Relaxed point defects in Zr2Ti2GaC3 (P63/mmc)

Each is one defect in a periodic cell, named by the atoms that it adds and removes. Nearby atoms may have rearranged, and its site needn't be the most stable one. Unless it was free, the lattice is the bulk crystal's, which may come from another functional.

One interstitial Ga atom (C42Ga15Ti28Zr28), relaxed in r2SCAN with the lattice free:
113
Lattice="6.4707 5.6038 0 1.6177 -8.4056 0 0 0 -24.071" pbc="T T T"
C 3.236 -5.616 -24.051
C 0.002 -0.014 -24.051
C 6.471 -0.014 -24.051
C 1.618 -2.816 -24.048
C 4.855 -2.816 -24.048
C 3.236 -0.012 -24.048
C 4.854 2.789 -24.05
Zr 1.619 -6.551 -22.716
Zr 3.235 -3.752 -22.714
Zr 6.472 -3.748 -22.716
Zr 1.618 -0.945 -22.714
Zr 4.857 -0.948 -22.714
Zr 3.236 1.854 -22.716
Zr 6.472 1.854 -22.716
C 1.619 -4.683 -21.208
C 4.854 -4.683 -21.207
C 3.236 -1.881 -21.205
C 6.472 -1.881 -21.208
C 1.619 0.92 -21.208
C 4.854 0.92 -21.207
C 6.472 3.722 -21.207
Ti 3.236 -5.618 -20.193
Ti 1.618 -2.815 -20.193
Ti 4.855 -2.816 -20.193
Ti 3.237 -0.013 -20.193
Ti 6.473 -0.013 -20.193
Ti 4.854 2.789 -20.194
Ti 6.471 5.591 -20.193
Ga 1.619 -6.551 -18.058
Ga 3.241 -3.752 -18.058
Ga 6.473 -3.75 -18.058
Ga 1.614 -0.95 -18.058
Ga 4.854 -0.942 -18.058
Ga 3.237 1.856 -18.058
Ga 6.47 1.854 -18.058
Ti 3.236 -5.618 -15.923
Ti 1.618 -2.815 -15.922
Ti 4.855 -2.816 -15.922
Ti 3.237 -0.013 -15.922
Ti 6.473 -0.013 -15.923
Ti 4.854 2.789 -15.921
Ti 6.471 5.591 -15.923
C 1.619 -4.683 -14.907
C 4.854 -4.683 -14.909
C 3.236 -1.881 -14.91
C 6.472 -1.881 -14.907
C 1.619 0.92 -14.907
C 4.854 0.92 -14.909
C 6.472 3.722 -14.909
Zr 1.619 -6.551 -13.4
Zr 3.235 -3.752 -13.402
Zr 6.472 -3.748 -13.399
Zr 1.618 -0.945 -13.402
Zr 4.857 -0.948 -13.402
Zr 3.236 1.854 -13.399
Zr 6.472 1.854 -13.399
C 3.236 -5.616 -12.064
C 1.618 -2.816 -12.067
C 4.855 -2.816 -12.067
C 0.002 -0.014 -12.064
C 3.236 -0.012 -12.067
C 6.471 -0.014 -12.064
C 4.854 2.789 -12.066
Zr 1.616 -4.687 -10.718
Zr 4.85 -4.69 -10.728
Zr 3.236 -1.881 -10.747
Zr 6.476 -1.882 -10.718
Zr 1.617 0.925 -10.718
Zr 4.862 0.92 -10.728
Zr 6.468 3.729 -10.728
C 1.619 -6.551 -9.225
C 3.224 -3.757 -9.233
C 6.47 -3.75 -9.219
C 4.867 -0.954 -9.233
C 1.618 -0.932 -9.233
C 3.238 1.853 -9.219
C 6.472 1.857 -9.219
Ti 3.235 -5.624 -8.175
Ti 1.617 -2.768 -8.24
Ti 4.814 -2.841 -8.24
Ti 3.279 -0.035 -8.24
Ti 6.479 -0.011 -8.175
Ti 4.854 2.789 -8.21
Ti 6.466 5.595 -8.175
Ga 1.619 -6.551 -6.022
Ga 4.933 -4.72 -6.022
Ga 1.724 -4.175 -6.022
Ga 5.979 -2.044 -6.022
Ga 3.236 -1.881 -6.022
Ga 2.006 0.575 -6.022
Ga 4.846 1.007 -6.022
Ga 6.401 3.673 -6.022
Ti 3.235 -5.624 -3.869
Ti 6.479 -0.011 -3.869
Ti 6.466 5.595 -3.869
Ti 1.617 -2.768 -3.804
Ti 4.814 -2.841 -3.804
Ti 3.279 -0.035 -3.804
Ti 4.854 2.789 -3.834
C 1.619 -6.551 -2.82
C 3.224 -3.757 -2.811
C 6.47 -3.75 -2.826
C 4.867 -0.954 -2.811
C 1.618 -0.932 -2.811
C 3.238 1.853 -2.826
C 6.472 1.857 -2.826
Zr 1.616 -4.687 -1.326
Zr 4.85 -4.69 -1.316
Zr 3.236 -1.881 -1.297
Zr 6.476 -1.882 -1.326
Zr 1.617 0.925 -1.326
Zr 4.862 0.92 -1.316
Zr 6.468 3.729 -1.316
